Relaxed structures from a DFT study of an O vacancy holding one H in amorphous In-Ga-Zn oxide (In:Ga:Zn = 4:2:3)

They can include metastable forms and reference structures, such as a clean host or a free molecule. Learned potentials proposed many of the starting structures, and made any amorphous part.

A periodic cell (Ga16HIn32O95Zn24, charge +1), relaxed in HSE06:
168
Lattice="12.8314 0 0 0 12.8314 0 0 0 12.8314" pbc="T T T"
O 4.78 2.665 0.086
Zn 7.237 9.543 0.211
In 6.778 1.774 0.301
O 5.391 10.33 0.334
O 0.695 12.259 0.251
O 12.37 4.497 0.374
O 9.604 12.509 0.435
Zn 0.567 1.4 0.468
O 2.191 9.37 0.451
H 7.096 5.166 0.65
Zn 4.064 8.93 0.584
O 8.649 2.805 0.718
O 6.212 5.56 0.71
Zn 9.142 6.766 0.744
O 1.869 6.499 0.996
O 1.986 2.326 1.089
In 1.704 4.375 1.062
In 3.707 1.056 1.198
O 7.786 7.992 1.194
O 5.794 0.456 1.514
In 10.262 1.554 1.506
Zn 5.084 4 1.496
O 11.751 7.151 1.47
Zn 11.375 9.148 1.695
In 1.647 10.939 1.654
O 7.652 10.733 1.765
O 9.183 5.297 2.008
Zn 6.45 7.026 2.241
O 4.707 7.835 2.215
O 3.511 11.763 2.201
In 11.332 5.02 2.3
Zn 3.41 6.436 2.315
In 5.696 11.304 2.281
O 6.513 3.089 2.396
O 3.502 4.517 2.415
In 9.348 11.654 2.407
O 11.209 12.701 2.433
Ga 8.329 3.336 2.611
O 0.33 9.445 2.611
In 0.744 7.354 2.733
O 10.957 3.043 2.835
Zn 8.022 9.02 2.945
O 0.548 5.17 2.987
O 9.968 9.65 2.988
O 8.74 1.459 3.155
O 3.902 1.503 3.302
Zn 5.885 1.435 3.475
O 1.111 11.906 3.491
O 6.136 9.671 3.734
O 7.673 7.149 3.79
O 2.588 7.34 3.924
Ga 12.285 12.616 3.862
Zn 3.449 3.237 4.013
Ga 9.037 5.96 4.044
O 10.846 6.234 3.99
In 4.385 8.562 4.181
O 5.54 12.324 4.206
In 3.364 12.404 4.243
O 8.751 4.101 4.284
O 1.589 2.792 4.365
O 8.577 11.708 4.381
Ga 0.717 4.354 4.612
In 0.618 10.067 4.659
O 3.001 10.139 4.801
In 10.547 2.704 4.891
O 0.148 7.893 4.871
Ga 8.294 0.643 4.973
Zn 9.969 10.109 5.003
O 11.628 11.249 4.99
O 12.318 1.134 5.106
O 6.916 1.97 5.182
O 5.345 7.11 5.276
In 6.756 10.909 5.371
O 11.984 4.022 5.522
Ga 1.196 1.593 5.69
O 4.109 3.697 5.77
O 2.172 0.076 5.866
O 9.814 1.06 5.893
Zn 7.695 3.635 5.892
Zn 5.025 5.343 5.864
In 11.284 6.989 5.876
O 1.552 5.199 6.041
O 9.131 6.586 6.003
In 1.787 7.217 5.984
O 8.227 9.406 6.072
In 7.186 7.479 6.159
Zn 11.216 12.643 6.454
O 10.999 8.966 6.579
Ga 3.369 9.962 6.637
O 5.202 10.351 6.61
O 7.362 12.639 6.603
O 6.83 5.161 6.668
O 0.995 10.217 6.711
Zn 6.044 1.485 6.85
O 9.414 3.479 6.945
O 3.35 8.134 6.926
O 1.266 2.505 7.31
O 4.485 0.562 7.409
In 2.834 4.055 7.428
In 12.474 3.938 7.537
Zn 9.379 5.367 7.483
Zn 1.628 12.014 7.572
O 11.377 5.787 7.675
O 0.538 7.669 7.741
Ga 12.538 9.295 7.651
Zn 9.432 9.389 7.705
O 10.052 11.486 7.831
O 4.352 5.498 7.879
O 12.528 12.64 7.953
Ga 8.389 12.221 8.083
O 6.175 7.801 8.215
O 3.151 10.872 8.214
Ga 4.375 7.303 8.289
In 5.236 11.564 8.329
O 6.506 2.601 8.473
O 11.624 2.429 8.695
In 6.279 4.681 8.682
In 9.501 2.595 8.786
O 1.216 4.806 8.796
O 7.248 10.967 8.755
Ga 3.741 1.256 8.939
O 8.367 5.065 9.102
O 8.434 0.842 9.231
Ga 0.219 1.258 9.211
Ga 11.46 11.624 9.235
O 2.059 0.488 9.252
In 12.814 6.444 9.254
O 11.812 9.794 9.265
O 3.55 3.03 9.383
O 9.101 8.394 9.37
O 3.345 7.667 9.771
In 6.962 9.13 9.776
Zn 3.195 9.598 9.814
O 5.154 0.433 9.903
Ga 6.795 1.448 10.015
O 5.078 10.294 10.168
Zn 1.869 3.713 10.286
O 12.53 12.669 10.492
O 5.44 5.095 10.582
O 11.671 5.343 10.612
In 8.838 6.434 10.554
O 1.674 10.352 10.634
O 0.627 2.366 10.747
O 10.239 11.513 10.696
O 9.825 2.976 10.805
In 10.161 9.39 10.993
O 7.09 7.466 11.122
In 1.752 12.295 11.132
O 0.645 7.427 11.162
O 7.052 2.813 11.276
Zn 4.399 3.637 11.288
In 11.748 3.325 11.417
O 8.137 10.039 11.453
In 2.602 6.753 11.606
In 5.196 11.808 11.643
Zn 8.545 11.966 11.646
O 6.954 0.172 11.666
Ga 8.54 3.87 11.799
O 2.609 4.658 11.818
Ga 5.795 6.41 11.78
O 10.129 7.415 11.943
Zn 0.711 9.354 11.929
O 3.448 12.777 12.221
In 12.046 6.46 12.355
O 4.372 7.303 12.401
In 11.493 12.15 12.351
O 11.668 9.888 12.608
O 11.617 1.583 12.762

A periodic cell (Ga16HIn32O95Zn24, charge +1), relaxed in r2SCAN:
168
Lattice="12.8314 0 0 0 12.8314 0 0 0 12.8314" pbc="T T T"
O 4.746 2.616 0.113
Zn 7.177 9.615 0.235
In 6.722 1.692 0.296
O 12.454 4.505 0.295
O 0.684 12.281 0.285
O 2.191 9.335 0.424
O 5.365 10.372 0.351
Zn 0.544 1.427 0.53
Zn 8.936 6.74 0.501
O 9.567 12.518 0.455
Zn 4.077 8.937 0.602
O 6.045 5.535 0.829
O 8.576 2.729 0.859
O 2.078 6.502 1.042
In 1.802 4.371 1.107
O 7.727 8.045 1.147
In 3.684 1.025 1.25
O 1.981 2.307 1.16
Zn 5.131 3.996 1.494
O 11.95 7.203 1.49
O 5.756 0.407 1.556
In 10.287 1.576 1.562
In 1.641 10.925 1.648
Zn 11.407 9.126 1.724
O 7.652 10.759 1.785
O 9.393 5.476 1.864
Zn 6.45 6.922 2.128
In 11.438 4.999 2.246
O 4.712 7.868 2.188
O 3.506 11.704 2.232
In 5.674 11.269 2.321
Zn 3.574 6.344 2.422
O 11.248 12.694 2.426
O 6.367 2.949 2.539
O 3.548 4.438 2.545
In 9.347 11.686 2.453
O 0.373 9.474 2.644
Ga 8.153 3.099 2.74
In 0.868 7.373 2.73
O 11.076 3.021 2.879
Zn 8.046 9.005 2.872
O 0.653 5.138 2.98
O 9.985 9.641 2.984
O 8.77 1.365 3.269
O 3.848 1.434 3.383
O 1.142 11.936 3.52
Zn 5.824 1.325 3.573
O 7.722 7.105 3.672
Ga 9.161 5.947 3.767
O 6.194 9.619 3.766
O 10.97 6.203 3.947
Ga 12.31 12.643 3.875
O 2.665 7.3 3.964
Zn 3.535 3.19 4.113
O 8.733 4.125 4.171
In 4.412 8.564 4.172
O 5.52 12.266 4.262
In 3.306 12.366 4.289
O 8.626 11.673 4.448
O 1.679 2.802 4.52
Ga 0.774 4.361 4.639
In 0.638 10.081 4.698
In 10.585 2.697 4.935
O 0.224 7.895 4.875
O 3.024 10.125 4.869
Zn 10 10.104 4.987
O 11.647 11.27 4.999
Ga 8.261 0.608 5.129
O 12.316 1.167 5.124
O 5.353 7.044 5.237
O 6.912 2 5.25
In 6.792 10.863 5.4
O 12.033 4.075 5.562
Ga 1.178 1.585 5.787
Zn 7.722 3.687 5.845
In 11.345 6.988 5.843
In 7.306 7.401 5.808
O 2.137 0.06 5.942
O 4.295 3.525 5.945
O 9.228 6.569 5.86
O 9.82 1.044 5.978
Zn 5.044 5.324 5.964
In 1.862 7.218 6.011
O 1.679 5.177 6.069
O 8.231 9.327 6.07
Zn 11.208 12.617 6.47
O 11.005 8.985 6.554
O 7.35 12.557 6.625
O 6.913 5.247 6.681
Ga 3.442 9.944 6.698
O 5.28 10.272 6.694
Zn 5.662 2.032 6.77
O 9.464 3.485 6.842
O 0.983 10.248 6.763
O 3.424 8.12 6.998
Zn 9.366 5.366 7.315
O 4.47 0.68 7.397
O 1.197 2.48 7.437
In 2.839 4.023 7.525
In 12.436 4.011 7.603
Zn 1.614 11.991 7.629
O 11.346 5.87 7.737
O 0.541 7.689 7.694
Ga 12.517 9.316 7.661
Zn 9.428 9.396 7.678
O 4.333 5.507 7.892
O 10.051 11.467 7.861
O 12.505 12.68 7.968
Ga 8.403 12.26 8.1
O 3.198 10.924 8.226
In 5.299 11.677 8.275
O 6.468 2.799 8.487
Ga 4.272 7.269 8.478
O 6.091 7.541 8.737
O 11.577 2.53 8.799
In 9.428 2.72 8.796
In 6.355 4.927 8.773
O 7.28 10.994 8.808
O 1.218 4.819 8.869
Ga 3.695 1.258 8.967
O 8.548 4.955 9.06
O 8.387 0.922 9.196
Ga 0.222 1.322 9.172
O 2.034 0.474 9.267
In 0.14 6.545 9.308
O 9.129 8.369 9.332
O 11.805 9.801 9.295
Ga 11.447 11.651 9.263
O 3.521 3.031 9.436
O 3.036 7.673 9.766
In 6.935 9.156 9.766
Zn 3.186 9.639 9.835
O 5.154 0.472 9.89
Ga 6.754 1.547 9.949
O 5.061 10.303 10.146
In 9.524 6.39 10.166
Zn 1.894 3.752 10.395
O 11.53 5.46 10.534
O 12.475 12.713 10.51
O 5.371 5.134 10.626
O 1.631 10.383 10.612
O 10.184 11.508 10.72
O 0.649 2.38 10.755
O 9.79 2.923 10.875
In 10.18 9.402 11.011
O 0.671 7.424 11.224
In 1.701 12.331 11.159
O 7.025 2.802 11.317
Zn 4.453 3.606 11.318
In 11.731 3.302 11.384
O 8.077 9.916 11.425
O 7.596 6.681 11.46
H 7.868 5.718 11.634
In 5.156 11.815 11.629
O 6.939 0.125 11.665
In 2.695 6.827 11.735
Zn 8.512 11.936 11.653
O 2.678 4.692 11.883
O 10.206 7.448 11.902
Zn 0.698 9.373 11.921
Ga 8.549 3.785 11.964
Ga 5.814 6.278 11.991
O 4.585 7.598 12.105
O 3.418 12.785 12.234
In 12.059 6.484 12.39
In 11.469 12.168 12.391
O 11.68 9.913 12.633
O 11.612 1.599 12.786

A periodic cell (Ga16HIn32O95Zn24, charge +1), relaxed in HSE06:
168
Lattice="12.8314 0 0 0 12.8314 0 0 0 12.8314" pbc="T T T"
O 11.615 1.604 0.01
O 4.781 2.62 0.1
In 6.726 1.647 0.232
Zn 7.167 9.623 0.245
O 12.452 4.529 0.304
O 0.677 12.268 0.304
O 2.186 9.347 0.438
O 5.352 10.378 0.363
Zn 8.924 6.741 0.506
O 9.593 12.502 0.466
Zn 0.525 1.382 0.647
Zn 4.072 8.93 0.608
O 6.037 5.545 0.83
O 8.523 2.701 0.871
O 2.064 6.498 1.031
O 1.989 2.316 1.13
In 1.812 4.375 1.101
In 3.7 1.048 1.246
O 7.726 8.057 1.158
Zn 5.158 3.989 1.493
O 11.964 7.207 1.489
O 5.766 0.452 1.58
In 10.25 1.568 1.576
Zn 11.417 9.126 1.725
In 1.649 10.918 1.663
O 7.647 10.783 1.781
O 9.423 5.483 1.857
Zn 6.449 6.929 2.127
O 4.708 7.866 2.2
O 3.504 11.714 2.228
In 11.443 4.989 2.253
In 5.68 11.296 2.315
Zn 3.553 6.352 2.415
O 3.544 4.445 2.51
In 9.344 11.685 2.461
O 11.228 12.711 2.462
O 6.322 3.033 2.672
In 0.866 7.367 2.733
O 0.385 9.462 2.657
Ga 8.11 3.063 2.76
O 11.065 3.01 2.872
Zn 8.043 9.017 2.87
O 0.65 5.142 2.973
O 9.984 9.652 2.977
O 8.724 1.33 3.246
O 3.837 1.425 3.376
O 1.131 11.918 3.521
Zn 5.818 1.33 3.579
O 7.741 7.086 3.667
Ga 9.168 5.918 3.75
O 6.192 9.63 3.761
Ga 12.306 12.633 3.894
O 10.972 6.177 3.956
O 2.656 7.314 3.964
Zn 3.542 3.198 4.082
O 8.754 4.098 4.163
In 4.417 8.563 4.167
O 5.513 12.258 4.255
In 3.312 12.358 4.274
O 8.622 11.659 4.444
O 1.683 2.813 4.478
Ga 0.793 4.372 4.632
In 0.634 10.073 4.697
In 10.609 2.702 4.927
O 0.221 7.889 4.886
O 3.043 10.117 4.867
Zn 9.997 10.115 4.986
O 11.652 11.263 5.013
Ga 8.265 0.597 5.127
O 12.346 1.158 5.134
O 5.37 7.073 5.245
O 6.922 1.986 5.272
In 6.788 10.857 5.398
O 12.061 4.05 5.55
Ga 1.214 1.601 5.757
In 11.34 6.983 5.833
In 7.332 7.388 5.778
O 2.16 0.068 5.921
O 9.843 1.046 5.921
O 4.29 3.548 5.927
Zn 7.739 3.681 5.851
O 9.24 6.559 5.871
O 1.7 5.198 6.048
Zn 5.059 5.344 5.971
In 1.855 7.232 6.019
O 8.223 9.314 6.075
Zn 11.223 12.634 6.485
O 11.008 8.969 6.555
O 7.373 12.531 6.608
Zn 5.613 2.055 6.74
O 6.922 5.256 6.675
Ga 3.459 9.944 6.691
O 0.978 10.239 6.746
O 5.284 10.3 6.706
O 9.466 3.474 6.856
O 3.419 8.124 7.003
Zn 9.401 5.355 7.329
O 4.468 0.683 7.426
O 1.267 2.516 7.385
In 2.853 4.043 7.511
In 12.479 3.988 7.579
Zn 1.615 11.998 7.606
O 11.388 5.842 7.7
O 0.553 7.695 7.72
Ga 12.52 9.308 7.654
Zn 9.435 9.367 7.677
O 4.341 5.519 7.897
O 10.047 11.479 7.875
O 12.516 12.652 7.991
Ga 8.396 12.255 8.099
O 3.188 10.926 8.211
In 5.281 11.686 8.286
O 6.404 2.843 8.449
Ga 4.27 7.278 8.485
O 11.597 2.467 8.676
In 9.491 2.7 8.788
O 1.215 4.832 8.848
In 6.368 4.95 8.763
O 6.076 7.564 8.781
O 7.258 11.016 8.821
Ga 3.684 1.268 8.983
O 8.361 0.956 9.141
O 8.549 4.979 9.063
Ga 0.192 1.294 9.208
O 2.022 0.492 9.298
In 0.107 6.527 9.296
O 9.138 8.358 9.348
O 11.803 9.794 9.284
Ga 11.444 11.631 9.27
O 3.506 3.038 9.44
O 3.049 7.683 9.778
In 6.924 9.182 9.762
Zn 3.166 9.648 9.824
O 5.164 0.504 9.9
Ga 6.731 1.603 9.856
O 5.046 10.326 10.143
In 9.498 6.382 10.214
Zn 1.87 3.754 10.368
O 11.516 5.483 10.541
O 12.467 12.705 10.53
O 5.408 5.119 10.629
O 1.637 10.404 10.637
O 0.588 2.42 10.725
O 10.188 11.491 10.73
O 9.841 2.904 10.852
In 10.171 9.394 11.011
O 0.667 7.41 11.216
In 1.699 12.338 11.181
O 7.071 2.749 11.279
Zn 4.428 3.617 11.307
O 8.068 9.889 11.423
In 11.73 3.312 11.474
O 7.587 6.681 11.494
H 7.837 5.722 11.639
In 5.138 11.806 11.631
O 6.923 0.044 11.712
In 2.678 6.815 11.722
Zn 8.515 11.904 11.68
Ga 8.568 3.768 11.933
O 2.663 4.692 11.866
O 10.207 7.46 11.914
Zn 0.703 9.367 11.925
Ga 5.8 6.275 11.995
O 4.554 7.572 12.12
O 3.419 12.795 12.24
In 12.054 6.5 12.392
In 11.471 12.158 12.396
O 11.676 9.915 12.627
